Relaxed structures: amorphous Ti62La30Ge8 oxide

A learned potential made each cell by melting and quenching, and DFT then relaxed it at 0 K.

A cell of the glass, with its volume free (Ge3La10O65Ti22), relaxed in r2SCAN+rVV10:
100
Lattice="10.8753 0 0 0 10.8753 0 0 0 10.8753" pbc="T T T"
O 7.407 1.604 0.129
Ti 3.406 3.199 0.18
O 3.908 7.059 0.193
O 2.049 0.168 0.276
La 8.237 6.253 0.545
O 6.665 7.99 0.456
O 2.474 4.766 0.589
Ti 0.526 5.294 0.846
O 4.857 9.836 0.849
O 9.735 1.786 0.916
Ti 8.645 0.239 0.955
La 0.989 8.655 1.029
Ti 3.704 0.295 1.36
O 4.89 3.917 1.387
O 10.38 6.631 1.413
O 2.969 2.224 1.744
Ti 6.339 9.132 1.753
O 10.069 10.181 1.929
O 0.608 3.978 2.245
O 7.34 10.715 2.179
La 4.243 6.072 2.346
La 0.77 1.381 2.382
O 2.543 10.347 2.541
O 4.984 1.06 2.633
O 6.743 5.969 2.629
O 1.945 6.476 2.605
O 8.181 8.357 2.727
Ti 4.592 2.831 2.8
O 8.896 4.34 2.902
O 5.479 8.182 3.072
O 6.358 3.27 3.641
O 0.101 8.041 3.611
Ge 10.476 4.072 3.682
Ge 7.353 4.679 3.659
Ti 9.726 9.417 3.716
O 3.533 3.902 3.898
Ti 7.379 7.486 4.106
O 10.506 2.438 4.243
Ti 1.349 6.923 4.203
O 0.41 10.512 4.204
La 6.814 1.017 4.404
O 2.648 8.361 4.408
Ti 2.378 10.321 4.533
O 2.297 1.44 4.578
O 0.184 5.319 4.774
O 4.307 10.265 4.779
O 8.815 10.595 4.791
O 4.525 6.456 4.893
Ti 4.594 8.422 4.917
O 7.622 5.746 5.018
O 8.842 8.077 5.198
O 6.502 8.599 5.287
Ti 3.202 2.853 5.389
O 4.752 2.004 5.495
O 8.374 2.159 6.02
O 2.047 6.371 6.056
La 10.805 1.002 6.199
O 1.962 10.252 6.295
Ti 7.999 9.527 6.387
O 6.823 0.015 6.466
O 1.589 3.323 6.534
Ti 3.758 6.235 6.578
O 4.352 8.275 6.72
O 3.894 4.401 6.881
Ti 0.452 5.109 6.93
La 4.555 0.073 7.09
O 9.684 4.285 7.177
O 10.694 6.747 7.247
La 8.327 6.416 7.31
O 6.987 4.46 7.386
O 9.69 9.769 7.354
Ti 8.191 3.043 7.476
La 1.429 8.587 7.839
O 3.179 1.729 7.871
O 7.495 8.616 7.898
Ti 2.673 3.508 8.151
O 0.724 0.548 8.441
O 3.362 6.864 8.424
O 1.488 4.898 8.517
O 6.326 2.448 8.563
O 9.163 2.3 8.92
O 3.112 9.948 8.881
Ti 6.057 4.46 9.023
O 6.218 6.222 9.033
Ti 9.25 9.043 9.117
O 5.92 10.617 9.127
Ti 2.188 0.688 9.313
La 5.225 8.399 9.438
O 4.129 4.273 9.499
O 8.992 7.285 9.5
O 0.094 9.076 9.756
Ge 6.087 1.28 9.868
O 2.099 2.645 9.888
Ti 2.869 6.034 10.006
O 7.422 4.199 10.31
O 8.453 10.045 10.433
Ti 8.894 2.946 10.537
O 1.28 6.747 10.474
O 4.506 1.558 10.66
O 10.044 4.428 10.822

A cell of the glass, with its volume free (Ge3La10O63Ti21), relaxed in r2SCAN+rVV10:
97
Lattice="10.796 0 0 0 10.796 0 0 0 10.796" pbc="T T T"
Ti 8.52 7.97 0.055
O 6.725 8.733 0.053
O 2.606 1.75 0.314
La 9.652 2.423 0.284
O 0.259 0.367 0.357
La 0.932 6.167 0.41
Ti 3.974 0.563 0.516
O 7.33 0.75 0.547
Ti 6.343 2.273 0.746
O 2.793 7.955 0.666
O 1.061 3.764 0.901
O 3.243 5.083 0.935
O 7.633 6.429 0.882
O 8.808 9.452 1.145
O 4.944 9.914 1.524
O 9.972 7.291 1.614
Ti 6.992 9.817 1.571
O 4.828 1.882 1.678
O 9.708 4.537 1.913
O 2.68 10.565 1.988
Ge 8.85 6.009 2.122
Ti 3.429 8.806 2.118
O 7.344 2.839 2.222
O 5.438 5.233 2.538
La 0.168 10.185 2.485
Ti 3.558 5.12 2.709
O 9.69 1.591 2.828
O 6.72 8.397 2.84
O 1.746 5.807 3.032
O 4.133 7.276 3.009
O 7.129 0.174 3.182
Ge 8.014 1.69 3.364
O 3.061 3.475 3.433
La 0.553 3.569 3.412
Ti 6.022 6.822 3.423
O 1.985 8.651 3.382
La 3.864 1.031 3.654
O 7.984 6.125 3.655
O 1.291 1.164 3.966
O 9.439 9.413 4.125
Ti 2.017 7.112 4.39
O 0.273 7.182 4.8
O 4.996 2.702 4.909
O 4.886 10.139 4.941
O 3.501 5.513 5.004
O 7.712 1.998 5.084
O 9.886 4.497 5.121
O 5.957 7.225 5.14
La 7.139 9.405 5.111
Ti 3.476 3.766 5.444
Ti 8.535 5.559 5.499
Ti 10.118 8.604 5.541
Ti 1.311 0.988 5.728
O 6.937 4.654 5.748
O 1.763 3.179 5.794
O 0.844 9.854 5.874
O 3.036 0.762 6.004
O 8.598 7.479 6.046
Ti 6.434 2.909 6.052
O 2.557 7.596 6.179
O 10.597 1.633 6.735
Ti 4.516 10.42 6.692
O 8.993 10.033 6.756
O 4.491 3.906 7.066
La 4.949 6.447 7.058
O 5.893 9.285 7.235
O 5.44 1.139 7.254
Ti 1.646 8.731 7.309
O 8.968 5.399 7.44
O 10.733 7.865 7.37
La 0.2 3.906 7.638
Ge 9.969 0.304 7.744
O 7.039 2.946 7.847
O 3.304 9.424 7.833
Ti 9.217 7.214 8.109
O 0.72 10.443 8.396
O 2.92 1.955 8.513
Ti 4.529 2.512 8.525
O 6.66 5.79 8.699
Ti 7.73 4.301 8.813
O 8.986 0.913 9.035
O 1.712 7.806 9.043
O 8.336 8.55 9
La 6.977 10.546 8.971
O 1.674 4.831 9.247
O 4.468 7.25 9.249
O 9.413 3.924 9.399
O 0.712 2.363 9.482
Ti 3.214 8.472 9.63
O 9.767 6.756 9.799
Ti 1.441 0.725 9.867
O 4.273 3.764 9.868
O 5.228 1.248 9.996
O 3.013 10.303 10.116
Ti 2.328 3.525 10.349
O 6.969 3.689 10.486
La 5.441 5.715 10.786

A cell of the glass, with its volume free (Ge2La12O66Ti22), relaxed in r2SCAN+rVV10:
102
Lattice="11.0667 0 0 0 11.0667 0 0 0 11.0667" pbc="T T T"
O 3.152 6.045 0.132
La 9.002 10.845 0.065
Ti 9.593 3.823 0.213
O 8.724 5.875 0.487
O 9.416 8.449 0.466
O 6.918 9.99 0.499
O 5.65 4.628 0.578
O 0.604 10.099 0.707
O 3.228 0.327 0.876
O 4.617 8.697 0.905
O 8.006 3.137 1.036
O 6.785 7.32 1.093
O 6.053 1.642 1.182
Ti 3.88 5.056 1.371
Ge 4.334 1.495 1.574
O 3.572 3.093 1.73
O 10.561 3.859 1.718
Ti 0.09 8.64 1.824
Ti 8.447 7.356 2.082
O 1.874 8.32 2.11
O 9.311 0.93 2.154
O 1.163 1.748 2.245
O 10.314 7.004 2.327
O 2.104 5.03 2.582
La 5.907 9.902 2.685
Ti 7.483 2.234 2.781
O 4.538 5.989 2.753
O 8.13 8.928 2.922
Ti 10.413 2.045 3.029
Ti 2.038 3.305 3.014
O 4.364 0.758 3.189
La 2.091 10.643 3.18
O 10.925 9.619 3.3
O 8.095 6.108 3.373
O 6.134 3.115 3.566
O 8.911 3.066 3.666
O 7.237 0.727 3.781
La 10.215 5.218 3.852
O 3.94 9.174 3.901
La 2.714 7.012 4.018
O 0.519 3.32 4.17
La 6.155 5.309 4.33
O 10.77 1.018 4.582
O 2.916 2.883 4.596
La 8.995 10.267 4.631
O 0.183 7.06 5.004
O 6.292 9.763 5.018
La 5.194 1.595 5.278
O 5.035 7.1 5.319
O 2.373 0.515 5.415
Ti 1.12 1.959 5.57
Ti 4.801 8.936 5.553
O 2.803 5.616 5.905
O 5.035 4.037 6.01
O 2.859 8.398 6.109
Ti 3.13 3.95 6.287
O 8.64 8.222 6.278
Ti 10.395 7.257 6.519
O 9.646 5.499 6.578
O 1.326 3.34 6.693
O 11.065 9.193 6.847
O 4.374 10.491 6.835
O 9.197 0.31 7.003
O 3.633 2.017 7.153
O 0.825 0.886 7.28
O 5.848 8.453 7.327
Ti 2.755 0.268 7.395
O 6.495 0.87 7.362
O 8.389 3.212 7.517
O 7.25 6.011 7.488
La 4.822 6.229 7.635
Ti 1.88 8.249 7.556
O 0.642 6.835 7.731
Ge 10.713 10.7 7.688
Ti 7.693 7.927 7.768
Ti 8.057 1.481 7.963
Ti 8.713 4.943 8.07
Ti 5.833 10.159 8.136
O 3.45 4.403 8.203
O 2.015 9.836 8.45
O 2.971 7.332 8.755
O 9.147 7.299 8.78
O 7.51 9.585 8.759
Ti 3.55 2.653 9.022
O 2.927 0.9 9.165
La 1.55 5.333 9.407
O 10.487 10.786 9.385
O 10.097 4.993 9.596
O 4.887 9.709 9.565
O 6.183 7.017 9.724
O 7.688 1.513 9.765
O 7.487 4.365 9.81
O 5.099 2.58 9.906
O 2.21 3.195 10.15
Ti 9.882 6.987 10.452
O 10.188 2.309 10.598
Ti 6.7 2.853 10.712
O 0.566 7.216 10.654
La 1.166 1.144 10.75
La 2.637 8.72 10.805
Ti 5.963 8.686 10.828
Ti 6.841 5.833 10.979

A cell of the glass, with its volume free (Ge3La10O65Ti22), relaxed in r2SCAN+rVV10:
100
Lattice="10.843 0 0 0 10.843 0 0 0 10.843" pbc="T T T"
O 0.311 4.463 0.243
O 5.232 1.932 0.314
O 8.142 2.485 0.395
Ti 3.282 1.959 0.454
O 6.855 7.538 0.533
O 6.208 10.064 0.827
O 6.596 4.546 0.908
O 2.093 6.738 1.007
Ti 8.669 7.4 0.959
La 4.565 8.084 1.025
O 0.727 9.118 1.41
O 8.792 0.119 1.524
Ti 6.52 2.783 1.602
O 0.516 0.72 1.672
O 10.512 6.76 1.735
La 9.677 4.282 2.092
O 2.974 1.973 2.178
La 3.076 4.709 2.293
O 5.022 6.272 2.471
O 8.089 6.283 2.534
Ti 1.445 7.68 2.497
O 8.795 8.735 2.453
Ti 10.412 10.185 2.484
Ti 7.058 10.28 2.492
O 5.134 3.57 2.748
O 1.079 3.682 2.651
O 6.415 1.124 2.785
Ti 6.446 5.222 2.757
O 3.075 8.498 2.794
O 7.645 3.449 2.927
Ti 0.887 1.93 3.136
O 5.721 9.152 3.134
O 9.982 2.363 3.33
O 1.909 6.309 3.804
Ti 9.326 7.391 3.759
O 0.123 8.393 3.834
O 0.027 0.12 4.075
O 10.013 5.7 4.3
O 7.889 10.415 4.286
La 4.392 1.611 4.371
Ti 4.191 9.046 4.367
O 3.071 10.483 4.432
O 6.815 5.119 4.605
La 8.263 1.872 4.711
O 1.912 2.121 4.776
O 4.067 5.321 5.131
O 5.635 7.697 5.281
O 8.485 7.841 5.252
Ti 6.965 9.233 5.381
Ti 2.523 6.191 5.533
O 5.273 10.133 5.525
Ge 5.694 5.937 5.597
O 3.05 8.058 5.572
La 1.207 9.762 5.661
O 6.209 2.305 5.851
O 9.808 3.491 5.936
O 1.447 4.585 5.94
Ti 10.499 5.177 5.934
Ti 2 2.73 6.545
O 3.767 2.442 6.569
O 0.641 7.053 6.628
O 7.367 9.42 7.043
O 8.878 1.521 7.18
O 0.988 1.217 7.268
O 5.991 6.013 7.281
O 9.337 5.408 7.443
Ti 5.563 2.573 7.523
O 10.419 9.861 7.499
O 3.133 6.26 7.552
Ti 9.029 3.484 7.676
La 9.115 7.88 7.743
La 4.831 8.16 7.685
Ge 10.222 0.722 7.894
O 7.284 3.41 8.181
O 2.17 3.601 8.247
Ti 1.59 7.234 8.24
O 2.452 8.814 8.404
O 5.235 1.068 8.462
O 4.836 3.97 8.608
O 10.32 3.146 8.877
O 7.098 7.675 8.859
Ti 3.491 5.036 9.141
O 1.611 5.701 9.442
O 0.267 7.741 9.506
La 6.754 5.38 9.559
O 5.219 9.315 9.611
O 7.384 0.132 9.746
O 10.064 0.591 9.712
Ti 1.127 3.431 9.743
O 4.492 6.342 9.928
Ti 5.329 0.308 10.115
Ti 7.137 8.999 10.125
O 1.625 1.779 10.31
La 1.267 10.178 10.27
O 8.9 8.835 10.546
O 9.183 6.125 10.555
O 3.518 0.093 10.763
Ge 8.627 0.886 10.765
O 3.054 3.842 10.769
Ti 0.363 6.297 10.81

A cell of the glass, with its volume free (Ge3La10O63Ti21), relaxed in r2SCAN+rVV10:
97
Lattice="10.7556 0 0 0 10.7556 0 0 0 10.7556" pbc="T T T"
O 5.308 1.175 0.023
O 6.13 4.612 0.016
Ti 7.861 5.056 0.094
O 9.113 1.643 0.332
O 1.854 8.052 0.485
O 3.756 6.009 0.922
O 3.897 3.568 0.979
O 10.365 9.734 0.994
La 5.725 7.616 1.054
O 8.992 4.097 1.201
O 1.282 5.027 1.201
O 3.319 0.811 1.423
O 8.058 6.551 1.353
Ti 9.259 7.983 1.433
O 6.511 9.864 1.527
Ti 4.732 2.099 1.564
O 6.569 2.564 1.971
Ti 8.543 2.435 2.082
Ti 2.748 4.872 2.129
La 0.985 0.733 2.241
O 10.663 7.178 2.291
Ti 1.788 7.854 2.329
O 3.748 8.376 2.392
O 10.198 2.421 2.86
O 5.972 5.255 2.94
O 8.153 0.76 3.048
La 10.454 4.889 3.025
O 8.67 8.814 3.007
O 1.888 3.431 3.09
O 1.411 9.322 3.248
Ti 7.175 9.968 3.209
O 2.261 6.286 3.277
O 6.205 8.051 3.359
O 4.506 2.655 3.459
Ti 6.306 3.511 3.722
O 8.171 3.59 3.685
O 5.217 10.542 3.687
Ti 4.44 8.755 3.97
Ti 6.165 6.41 4.35
O 0.138 0.354 4.401
O 2.714 1.055 4.436
Ti 4.728 1.162 4.767
Ti 2.305 2.948 4.81
O 4.548 7.09 4.886
O 6.373 2.052 5.005
O 0.025 6.147 5.125
La 9.218 1.901 5.192
O 3.097 9.147 5.187
Ti 1.562 10.317 5.232
O 3.065 4.601 5.258
O 7.116 9.624 5.252
O 5.931 4.63 5.352
O 7.636 6.577 5.41
La 9.234 8.301 5.424
O 0.731 3.138 5.633
La 2.468 6.902 6.025
O 0.576 9.053 6.264
O 4.992 0.236 6.371
O 3.684 2.449 6.399
O 9.068 3.974 6.522
Ti 4.48 4.297 6.457
O 9.185 10.684 6.506
Ti 10.438 5.185 6.618
O 1.406 0.589 6.87
Ti 6.512 9.729 6.971
O 4.36 5.834 7.225
O 5.188 8.549 7.446
O 1.243 5.047 7.535
La 7.321 5.165 7.467
Ti 10.598 10.569 7.529
O 9.627 6.535 7.607
Ti 5.088 1.571 7.715
O 7.88 8.674 7.738
O 5.687 3.302 7.754
La 1.783 2.607 8.148
O 6.566 0.471 8.213
O 2.549 7.674 8.429
O 10.188 1.5 8.49
Ge 4.233 7.933 8.777
O 3.68 1.21 8.852
O 10.29 9.342 8.868
Ti 8.881 7.805 9.08
O 3.249 4.349 9.28
O 8.388 3.792 9.379
O 7.824 6.323 9.482
O 5.059 6.621 9.616
Ge 9.699 2.685 9.744
La 1.344 5.908 9.774
O 0.446 3.532 9.883
O 4.46 9.244 10.067
O 1.773 10.679 10.251
La 7.406 0.106 10.409
Ti 3.665 0.154 10.429
Ge 4.436 4.943 10.391
O 10.275 7.392 10.377
Ti 0.647 9.197 10.42
O 8.072 8.664 10.558

A cell of the glass, with its volume free (Ge3La10O63Ti21), relaxed in r2SCAN+rVV10:
97
Lattice="10.7059 0 0 0 10.7059 0 0 0 10.7059" pbc="T T T"
O 1.72 0.11 0.003
Ti 2.087 9.017 0.05
Ti 9.495 3.346 0.12
La 8.663 7.646 0.09
O 4.009 9.285 0.208
O 10.295 1.567 0.299
O 7.942 2.445 0.473
O 6.545 8.74 0.475
O 0.702 3.573 0.808
Ti 4.226 0.364 0.874
O 5.928 0.993 1.151
O 3.085 1.786 1.299
O 3.179 6.31 1.322
Ti 1.168 1.607 1.416
La 3.927 4.082 1.442
O 7.164 6.385 1.578
O 0.42 6.028 1.684
O 1.659 8.528 1.757
La 8.277 0.322 1.923
O 9.137 4.219 1.875
La 5.195 7.844 2.136
O 9.454 8.638 2.172
O 0.279 0.244 2.256
O 6.139 4.004 2.416
Ti 0.264 4.381 2.557
O 4.055 10.246 2.564
Ti 7.714 5.102 2.697
Ti 1.94 6.781 2.715
O 1.228 2.633 3.021
Ti 0.584 9.348 3.249
O 7.212 9.314 3.376
O 1.842 5.067 3.562
O 4.001 3.55 3.73
O 3.306 7.517 3.703
Ti 8.661 8.261 3.789
O 8.496 1.587 3.944
O 8.5 6.411 3.912
Ti 5.803 3.079 4.036
O 0.624 7.531 3.954
O 5.437 1.276 4.093
Ge 3.736 0.142 4.197
O 10.238 4.135 4.272
O 5.678 6.943 4.299
O 1.975 9.994 4.272
O 7.53 4.047 4.391
Ti 2.375 3.161 4.45
O 9.878 9.64 4.486
O 2.89 1.485 5.002
Ti 9.021 2.926 5.063
Ti 4.321 7.787 5.23
O 4.637 9.634 5.17
La 6.981 10.624 5.431
O 5.518 3.717 5.747
La 0.585 5.969 5.781
O 7.901 8.229 5.81
O 1.888 3.882 6.011
La 7.006 5.861 6.042
O 10.162 1.914 6.309
O 7.663 2.175 6.363
O 2.637 7.699 6.354
La 0.711 10.298 6.385
O 9.093 4.565 6.545
O 5.102 7.138 6.798
O 5.362 0.928 6.971
O 10.489 8.285 7.016
O 8.618 10.415 7.235
Ti 5.95 2.802 7.254
Ti 8.726 8.425 7.392
O 2.552 0.574 7.741
Ti 8.924 1.516 7.712
Ti 3.55 7.344 7.891
O 4.24 3.063 8.029
O 3.231 5.567 7.992
Ge 4.217 0.278 8.12
La 1.862 2.918 8.099
O 6.296 4.503 8.055
O 0.532 5.108 8.101
O 8.694 6.581 8.058
Ge 9.454 4.922 8.273
O 4.532 9.249 8.262
O 10.587 0.653 8.479
O 7.152 1.87 8.718
O 7.306 8.519 8.747
O 9.531 3.092 8.856
Ti 4.633 4.705 8.939
O 2.436 7.821 9.354
O 5.068 6.739 9.505
Ti 5.711 8.452 9.578
O 4.7 0.928 9.716
O 2.945 4.16 9.992
O 9.455 5.187 10.119
Ti 10.467 10.556 10.085
La 1.383 5.868 10.189
O 0.221 8.716 10.172
Ti 6.332 2.102 10.321
O 5.498 3.699 10.423
O 8.784 10.183 10.491
